Relaxed structures: P4/mmm TiAlN2(001) [rock salt (100)] on Fm-3m TiC(100)

9 cells of TiAlN2(001) on 8 of TiC(100), with [010] along [001]; the film is strained by −1.4% and −1.4% in the plane and +1.3% along its normal. The learned potential PET-MAD placed the film on the substrate, for up to three pairs of terminations. DFT then relaxed up to 6 Å on each side of the interface, with the rest of the substrate held and the rest of the film rigid, and the same atoms of each slab alone.

The interface (27 Al, 48 C, 54 N and 75 Ti atoms), relaxed in r2SCAN+rVV10:
204
Lattice="6.1178 6.1178 0 -6.1178 6.1178 0 0 0 38.4" pbc="T T F"
C -0.001 0 7.181
C -3.06 3.059 7.181
C -0.001 3.059 7.181
C 3.058 3.059 7.181
C -3.06 6.118 7.181
C -0.001 6.118 7.181
C 3.058 6.118 7.181
C -0.001 9.177 7.181
Ti -1.531 1.53 7.282
Ti 1.528 1.53 7.282
Ti -4.59 4.589 7.282
Ti -1.531 4.589 7.282
Ti 1.528 4.589 7.282
Ti 4.587 4.589 7.282
Ti -1.531 7.648 7.282
Ti 1.528 7.648 7.282
Ti -0.001 0.002 9.371
C 1.528 1.529 9.354
Ti -3.06 3.061 9.371
Ti -0.001 3.061 9.371
Ti 3.058 3.061 9.371
C -1.531 4.588 9.354
C 1.528 4.588 9.354
C 4.587 4.588 9.354
Ti -3.06 6.12 9.371
Ti -0.001 6.12 9.371
Ti 3.058 6.12 9.371
C -1.531 7.647 9.354
C 1.528 7.647 9.354
C 4.587 7.647 9.354
Ti -0.001 9.178 9.371
C 1.528 10.706 9.354
C 0 -0.001 11.508
Ti -1.53 1.532 11.515
Ti 1.528 1.532 11.515
C -3.059 3.058 11.508
C 0 3.058 11.508
C 3.059 3.058 11.508
Ti -4.589 4.591 11.515
Ti -1.53 4.591 11.515
Ti 1.528 4.591 11.515
Ti 4.587 4.591 11.515
C -3.059 6.117 11.508
C 0 6.117 11.508
C 3.058 6.117 11.508
Ti -1.53 7.65 11.515
Ti 1.528 7.649 11.515
C 0 9.176 11.508
Ti -3.06 3.06 13.65
Ti 0 9.178 13.65
Ti -0.002 0.003 13.652
C -1.531 1.531 13.681
C 1.529 1.533 13.685
Ti 0.001 3.06 13.666
Ti 3.057 3.059 13.665
C -1.531 4.589 13.681
C 1.529 4.587 13.687
C 4.589 4.589 13.681
Ti -3.058 6.12 13.652
Ti -0.002 6.117 13.653
Ti 3.061 6.117 13.652
C -1.529 7.649 13.681
C 1.529 7.652 13.685
C 1.529 10.704 13.685
C 0.004 0.006 15.837
Ti -1.516 1.534 15.789
Ti 1.529 1.55 15.796
C 0.002 3.06 15.844
C 3.057 3.06 15.844
Ti -4.588 4.6 15.774
Ti -1.515 4.585 15.791
Ti 1.529 4.571 15.793
Ti 4.573 4.586 15.791
C -3.063 6.124 15.836
C 0.004 6.113 15.836
C 3.054 6.113 15.835
Ti 1.529 7.636 15.777
Ti -1.543 7.651 15.789
C -3.059 3.06 15.858
C 0 9.178 15.858
Ti -0.031 3.055 17.945
Ti -3.035 6.121 17.851
Ti -0.027 6.12 17.855
Ti 3.086 6.12 17.852
Ti 6.094 6.12 17.853
Ti -3.028 9.173 17.941
Ti 0.004 9.177 17.864
Ti 3.054 9.177 17.864
C -1.507 1.527 18.07
C 1.528 1.569 18.147
C -1.504 4.592 18.073
C 4.563 4.593 18.073
C -1.553 7.643 18.069
C 1.53 7.621 18.148
C -4.587 4.616 18.157
C 1.528 4.553 18.177
Ti -4.576 5.015 20.22
Ti 1.542 7.169 20.216
Ti 1.543 3.031 20.329
Ti -0.515 1.029 20.419
Ti -0.51 5.034 20.389
Ti 3.601 5.034 20.385
Ti -2.513 7.147 20.418
N -0.47 3.033 20.618
N -2.56 9.151 20.623
Ti -2.496 3.031 20.692
N -2.551 5.085 20.726
N -0.475 7.095 20.719
N 3.562 7.094 20.72
Ti -0.532 9.148 20.705
N -0.479 11.202 20.726
N 1.545 5.092 20.813
N -4.573 7.086 20.801
N 1.544 9.15 20.763
Al -0.444 3.034 22.688
Al -2.559 5.116 22.676
Al 1.545 5.09 22.682
Al -4.573 7.089 22.678
Al -0.467 7.059 22.676
Al 3.555 7.06 22.673
Al 1.546 9.15 22.713
Al -2.588 9.152 22.689
Al -0.471 11.235 22.678
N -0.51 1.006 22.784
N -2.52 3.031 22.777
N 1.543 3.029 22.791
N -4.574 5.059 22.843
N -0.509 5.056 22.79
N 3.599 5.057 22.791
N -2.519 7.124 22.785
N 1.544 7.123 22.843
N -0.51 9.148 22.779
Ti -0.497 0.994 24.885
Ti -2.53 3.031 24.871
N -0.492 3.031 24.933
Ti 1.544 3.031 24.89
Ti -4.573 5.07 24.889
N -2.534 5.073 24.936
Ti -0.497 5.069 24.887
N 1.544 5.07 24.935
Ti 3.586 5.069 24.887
N -4.573 7.11 24.935
Ti -2.532 7.112 24.886
N -0.496 7.107 24.936
Ti 1.544 7.111 24.89
N 3.584 7.108 24.937
N -2.538 9.149 24.933
Ti -0.499 9.149 24.871
N 1.545 9.149 24.935
N -0.495 11.191 24.936
N -0.495 0.992 27.028
N -2.534 3.031 27.028
Al -0.495 3.031 27.028
N 1.544 3.031 27.028
N -4.574 5.07 27.028
Al -2.534 5.07 27.028
N -0.495 5.07 27.028
Al 1.544 5.07 27.028
N 3.584 5.07 27.028
Al -4.574 7.11 27.028
N -2.534 7.11 27.028
Al -0.495 7.11 27.028
N 1.544 7.11 27.028
Al 3.584 7.11 27.028
Al -2.534 9.149 27.028
N -0.495 9.149 27.028
Al 1.544 9.149 27.028
Al -0.495 11.188 27.028
Ti -0.495 0.99 29.132
Ti -2.534 3.03 29.132
N -0.495 3.03 29.129
Ti 1.544 3.03 29.132
Ti -4.573 5.069 29.132
N -2.534 5.069 29.129
Ti -0.495 5.069 29.132
N 1.544 5.069 29.129
Ti 3.584 5.069 29.132
N -4.573 7.109 29.129
Ti -2.534 7.108 29.132
N -0.495 7.109 29.129
Ti 1.544 7.108 29.132
N 3.584 7.109 29.129
N -2.534 9.148 29.129
Ti -0.495 9.147 29.132
N 1.544 9.148 29.129
N -0.495 11.187 29.129
Al -0.495 3.033 31.228
Al -2.534 5.073 31.228
Al 1.544 5.072 31.228
Al -4.574 7.112 31.228
Al -0.495 7.112 31.228
Al 3.583 7.112 31.228
Al -2.534 9.151 31.228
Al 1.544 9.151 31.228
Al -0.495 11.19 31.228
N -0.499 0.992 31.315
N -2.538 3.031 31.315
N 1.54 3.031 31.315
N -4.577 5.07 31.315
N -0.499 5.07 31.315
N 3.58 5.07 31.315
N -2.538 7.109 31.315
N 1.54 7.109 31.315
N -0.499 9.149 31.315

The strained slab of P4/mmm TiAlN2(001) [rock salt (100)] alone (27 Al, 54 N and 27 Ti atoms), relaxed in r2SCAN+rVV10:
108
Lattice="6.1178 6.1178 0 -6.1178 6.1178 0 0 0 24" pbc="T T F"
Ti -0.493 0.992 6.704
Ti -2.532 3.031 6.704
N -0.493 3.031 6.66
Ti 1.547 3.031 6.704
Ti -4.571 5.071 6.704
N -2.532 5.071 6.66
Ti -0.493 5.071 6.704
N 1.547 5.071 6.66
Ti 3.586 5.071 6.704
N -4.571 7.11 6.661
Ti -2.532 7.11 6.704
N -0.493 7.11 6.66
Ti 1.547 7.11 6.704
N 3.586 7.11 6.66
N -2.532 9.149 6.66
Ti -0.493 9.149 6.704
N 1.547 9.149 6.66
N -0.493 11.188 6.66
N -0.492 0.992 8.766
N -2.532 3.032 8.766
Al -0.493 3.031 8.768
N 1.546 3.031 8.766
N -4.571 5.071 8.766
Al -2.532 5.071 8.768
N -0.493 5.07 8.766
Al 1.547 5.071 8.769
N 3.586 5.071 8.766
Al -4.571 7.11 8.769
N -2.532 7.11 8.766
Al -0.492 7.11 8.769
N 1.547 7.11 8.766
Al 3.586 7.11 8.769
Al -2.532 9.149 8.768
N -0.493 9.149 8.766
Al 1.547 9.149 8.769
Al -0.493 11.188 8.768
Ti -0.493 0.992 10.887
Ti -2.531 3.032 10.887
N -0.492 3.031 10.884
Ti 1.547 3.032 10.887
Ti -4.571 5.07 10.887
N -2.532 5.071 10.884
Ti -0.493 5.07 10.887
N 1.546 5.071 10.884
Ti 3.586 5.07 10.887
N -4.571 7.11 10.884
Ti -2.531 7.11 10.887
N -0.492 7.11 10.884
Ti 1.547 7.11 10.887
N 3.586 7.11 10.884
N -2.532 9.149 10.884
Ti -0.493 9.15 10.887
N 1.546 9.149 10.884
N -0.492 11.189 10.884
N -0.492 0.992 12.999
N -2.532 3.031 12.999
Al -0.492 3.031 12.999
N 1.547 3.031 12.999
N -4.571 5.071 12.999
Al -2.532 5.071 12.999
N -0.493 5.071 12.999
Al 1.547 5.071 12.999
N 3.586 5.071 12.999
Al -4.571 7.11 12.999
N -2.532 7.11 12.999
Al -0.493 7.11 12.999
N 1.547 7.11 12.999
Al 3.586 7.11 12.999
Al -2.532 9.149 12.999
N -0.493 9.149 12.999
Al 1.547 9.149 12.999
Al -0.492 11.189 12.999
Ti -0.492 0.991 15.103
Ti -2.532 3.03 15.103
N -0.492 3.03 15.1
Ti 1.547 3.03 15.103
Ti -4.571 5.069 15.103
N -2.532 5.07 15.1
Ti -0.492 5.069 15.103
N 1.547 5.07 15.1
Ti 3.586 5.069 15.103
N -4.571 7.109 15.1
Ti -2.532 7.109 15.103
N -0.492 7.109 15.1
Ti 1.547 7.109 15.103
N 3.586 7.109 15.1
N -2.532 9.148 15.1
Ti -0.492 9.148 15.103
N 1.547 9.148 15.1
N -0.492 11.188 15.1
Al -0.493 3.034 17.199
Al -2.532 5.073 17.199
Al 1.547 5.073 17.199
Al -4.571 7.112 17.199
Al -0.493 7.112 17.199
Al 3.586 7.112 17.199
Al -2.532 9.151 17.199
Al 1.547 9.151 17.199
Al -0.493 11.191 17.199
N -0.497 0.992 17.286
N -2.536 3.031 17.286
N 1.543 3.031 17.286
N -4.575 5.07 17.286
N -0.496 5.07 17.286
N 3.582 5.07 17.286
N -2.536 7.11 17.286
N 1.543 7.11 17.286
N -0.496 9.149 17.286

The interface (27 Al, 48 C, 54 N and 75 Ti atoms), relaxed in r2SCAN+rVV10:
204
Lattice="6.1178 6.1178 0 -6.1178 6.1178 0 0 0 38.4" pbc="T T F"
C -0.001 0 7.151
C -3.06 3.059 7.151
C -0.001 3.059 7.151
C 3.058 3.059 7.151
C -3.06 6.118 7.151
C -0.001 6.118 7.151
C 3.058 6.118 7.151
C -0.001 9.177 7.151
Ti -1.531 1.53 7.252
Ti 1.528 1.53 7.252
Ti -4.59 4.589 7.252
Ti -1.531 4.589 7.252
Ti 1.528 4.589 7.252
Ti 4.587 4.589 7.252
Ti -1.531 7.648 7.252
Ti 1.528 7.648 7.252
Ti -0.001 0.002 9.341
C 1.528 1.529 9.325
Ti -3.06 3.061 9.341
Ti -0.001 3.061 9.341
Ti 3.058 3.061 9.341
C -1.531 4.588 9.325
C 1.528 4.588 9.325
C 4.587 4.588 9.325
Ti -3.06 6.12 9.341
Ti -0.001 6.12 9.341
Ti 3.058 6.12 9.341
C -1.531 7.647 9.325
C 1.528 7.647 9.325
C 4.587 7.647 9.325
Ti -0.001 9.178 9.341
C 1.528 10.706 9.325
C 0 -0.001 11.478
Ti -1.53 1.532 11.486
Ti 1.528 1.532 11.486
C -3.059 3.058 11.478
C 0 3.058 11.478
C 3.059 3.058 11.478
Ti -4.589 4.591 11.486
Ti -1.53 4.591 11.486
Ti 1.528 4.591 11.486
Ti 4.587 4.591 11.486
C -3.059 6.117 11.478
C 0 6.117 11.478
C 3.058 6.117 11.478
Ti -1.53 7.65 11.486
Ti 1.528 7.649 11.486
C 0 9.176 11.478
C -1.528 1.531 13.648
Ti -3.059 3.063 13.625
Ti 0 3.059 13.625
C 1.528 4.587 13.648
Ti -6.114 6.118 13.625
Ti -3.059 6.118 13.619
Ti -0.004 6.118 13.625
Ti 3.059 6.118 13.634
C 1.528 7.649 13.647
Ti -3.059 9.173 13.625
Ti 0 9.177 13.625
C -1.528 10.705 13.648
C -4.586 4.591 13.66
C -1.532 4.591 13.66
C -4.586 7.645 13.661
C -1.532 7.645 13.661
Ti 1.527 1.532 15.76
C -3.058 3.062 15.82
C 0.001 3.058 15.8
Ti -1.525 4.584 15.76
Ti 1.543 4.601 15.761
Ti 4.576 4.601 15.761
C -6.114 6.117 15.821
C -0.003 6.117 15.82
C 3.06 6.117 15.804
Ti -1.525 7.65 15.76
Ti 1.543 7.634 15.761
Ti 4.576 7.634 15.761
C -3.058 9.173 15.821
C 0.001 9.176 15.8
Ti 1.527 10.701 15.76
C -3.058 6.117 15.865
Ti 0.002 3.057 17.811
Ti 3.06 3.077 17.85
Ti 6.1 6.117 17.85
Ti 0.001 9.176 17.811
Ti -3.058 6.117 17.867
Ti 0.021 6.116 17.851
Ti 3.06 9.156 17.851
C 1.543 4.602 17.974
C 4.576 4.601 17.975
Ti 3.061 6.116 17.954
C 1.544 7.633 17.971
C 4.575 7.633 17.973
C 1.497 1.562 18.125
C -1.493 4.552 18.123
C -1.493 7.68 18.124
C 1.496 10.67 18.124
Al 1.147 1.917 20.189
Al -1.127 4.18 20.185
Al -1.119 8.026 20.187
Al 1.145 10.301 20.187
Al 3.081 4.088 20.673
Al 1.065 6.096 20.662
N 3.077 6.1 20.683
Al 5.089 6.101 20.673
Al 3.076 8.113 20.663
N -1.002 2.024 20.779
N -3.047 4.054 20.75
N 1.039 4.058 20.779
N -5.088 6.106 20.754
N -0.996 6.099 20.75
N -3.041 8.146 20.755
N 1.036 8.135 20.781
N -0.996 10.176 20.778
Al -3.045 6.103 20.88
Ti -0.967 2.057 22.743
Ti 1.002 4.025 22.742
Ti 1.002 8.173 22.739
Ti -0.965 10.142 22.746
Ti -3.042 4.035 22.842
Ti -5.105 6.101 22.844
N -3.041 6.099 22.848
Ti -0.976 6.099 22.841
Ti -3.041 8.164 22.843
N 3.078 4.066 22.889
N 1.043 6.099 22.893
Ti 3.076 6.1 22.853
N 5.11 6.1 22.888
N 3.077 8.134 22.893
N 1.041 2.018 23.014
N -1.006 4.064 23.012
N -1.005 8.135 23.013
N 1.041 10.181 23.013
N -1.015 2.007 25.037
Al 1.03 2.029 24.992
N -3.041 4.067 25.031
Al -0.994 4.053 24.991
N 1.052 4.074 25.038
Al 3.077 4.061 24.971
N -5.074 6.099 25.032
Al -3.041 6.099 24.984
N -1.008 6.099 25.031
Al 1.038 6.099 24.971
N 3.078 6.099 25.015
Al 5.115 6.1 24.971
N -3.04 8.133 25.032
Al -0.993 8.146 24.991
N 1.052 8.125 25.038
Al 3.077 8.138 24.971
N -1.016 10.192 25.037
Al 1.03 10.17 24.991
Ti -1.002 2.021 27.138
N 1.038 2.021 27.138
Ti -3.041 4.06 27.138
N -1.002 4.06 27.138
Ti 1.038 4.06 27.138
N 3.077 4.06 27.138
Ti -5.08 6.099 27.138
N -3.041 6.099 27.138
Ti -1.002 6.099 27.138
N 1.038 6.099 27.138
Ti 3.077 6.099 27.138
N 5.116 6.099 27.138
Ti -3.041 8.139 27.138
N -1.002 8.139 27.138
Ti 1.038 8.139 27.138
N 3.077 8.139 27.138
Ti -1.002 10.178 27.138
N 1.038 10.178 27.138
N -1.002 2.021 29.235
Al 1.038 2.022 29.234
N -3.042 4.061 29.235
Al -1.001 4.061 29.234
N 1.037 4.061 29.235
Al 3.077 4.061 29.234
N -5.081 6.1 29.235
Al -3.041 6.1 29.234
N -1.002 6.1 29.235
Al 1.038 6.1 29.234
N 3.076 6.1 29.235
Al 5.117 6.1 29.234
N -3.042 8.139 29.235
Al -1.001 8.14 29.234
N 1.037 8.139 29.235
Al 3.077 8.14 29.234
N -1.002 10.178 29.235
Al 1.038 10.179 29.234
Ti -1.003 2.02 31.26
N 1.037 2.02 31.319
Ti -3.042 4.059 31.26
N -1.002 4.06 31.319
Ti 1.036 4.059 31.26
N 3.076 4.06 31.319
Ti -5.081 6.098 31.26
N -3.042 6.099 31.319
Ti -1.003 6.098 31.26
N 1.037 6.099 31.319
Ti 3.076 6.098 31.26
N 5.116 6.099 31.319
Ti -3.042 8.138 31.26
N -1.002 8.138 31.319
Ti 1.036 8.138 31.26
N 3.076 8.138 31.319
Ti -1.003 10.177 31.26
N 1.037 10.178 31.319

The strained slab of P4/mmm TiAlN2(001) [rock salt (100)] alone (27 Al, 54 N and 27 Ti atoms), relaxed in r2SCAN+rVV10:
108
Lattice="6.1178 6.1178 0 -6.1178 6.1178 0 0 0 24" pbc="T T F"
N -0.997 2.016 6.663
N -3.036 4.055 6.663
N 1.043 4.055 6.663
N -5.075 6.094 6.663
N -0.997 6.095 6.663
N 3.082 6.094 6.663
N -3.036 8.134 6.663
N 1.042 8.133 6.663
N -0.996 10.173 6.663
Al 1.043 2.016 6.766
Al -0.996 4.055 6.766
Al 3.082 4.055 6.766
Al -3.036 6.094 6.766
Al 1.043 6.094 6.766
Al 5.121 6.095 6.766
Al -0.997 8.134 6.766
Al 3.082 8.134 6.766
Al 1.043 10.173 6.766
Ti -0.996 2.016 8.851
N 1.043 2.016 8.854
Ti -3.035 4.055 8.851
N -0.996 4.055 8.854
Ti 1.043 4.055 8.851
N 3.082 4.055 8.854
Ti -5.075 6.094 8.851
N -3.035 6.094 8.854
Ti -0.996 6.094 8.851
N 1.043 6.094 8.854
Ti 3.082 6.094 8.851
N 5.122 6.094 8.854
Ti -3.035 8.134 8.851
N -0.996 8.134 8.854
Ti 1.043 8.134 8.851
N 3.082 8.134 8.854
Ti -0.996 10.173 8.851
N 1.043 10.173 8.854
N -0.996 2.016 10.993
Al 1.043 2.016 10.972
N -3.035 4.055 10.993
Al -0.996 4.055 10.972
N 1.043 4.055 10.993
Al 3.083 4.055 10.972
N -5.074 6.094 10.993
Al -3.035 6.094 10.972
N -0.996 6.094 10.993
Al 1.043 6.094 10.972
N 3.083 6.094 10.993
Al 5.122 6.094 10.972
N -3.035 8.133 10.993
Al -0.996 8.134 10.972
N 1.043 8.133 10.993
Al 3.083 8.133 10.972
N -0.996 10.173 10.993
Al 1.043 10.173 10.972
Ti -0.996 2.016 13.102
N 1.043 2.016 13.102
Ti -3.035 4.055 13.102
N -0.996 4.055 13.102
Ti 1.043 4.055 13.102
N 3.083 4.055 13.102
Ti -5.074 6.094 13.102
N -3.035 6.094 13.102
Ti -0.996 6.094 13.102
N 1.044 6.094 13.102
Ti 3.083 6.094 13.102
N 5.122 6.094 13.102
Ti -3.035 8.133 13.102
N -0.996 8.133 13.102
Ti 1.044 8.133 13.102
N 3.083 8.133 13.102
Ti -0.996 10.173 13.102
N 1.044 10.173 13.102
N -0.997 2.016 15.198
Al 1.044 2.017 15.198
N -3.036 4.055 15.198
Al -0.995 4.056 15.198
N 1.043 4.055 15.198
Al 3.083 4.056 15.198
N -5.075 6.095 15.198
Al -3.035 6.095 15.198
N -0.997 6.095 15.198
Al 1.044 6.095 15.198
N 3.082 6.095 15.198
Al 5.122 6.095 15.198
N -3.036 8.134 15.198
Al -0.995 8.134 15.198
N 1.043 8.134 15.198
Al 3.083 8.134 15.198
N -0.997 10.173 15.198
Al 1.044 10.174 15.198
Ti -0.997 2.015 17.224
Ti -3.036 4.054 17.224
Ti 1.042 4.054 17.224
Ti -5.076 6.093 17.224
Ti -0.997 6.093 17.224
Ti 3.082 6.093 17.224
Ti -3.036 8.133 17.224
Ti 1.042 8.133 17.224
Ti -0.997 10.172 17.224
N 1.043 2.015 17.283
N -0.996 4.054 17.283
N 3.082 4.054 17.283
N -3.036 6.094 17.283
N 1.043 6.094 17.283
N 5.121 6.094 17.283
N -0.996 8.133 17.283
N 3.082 8.133 17.283
N 1.043 10.172 17.283
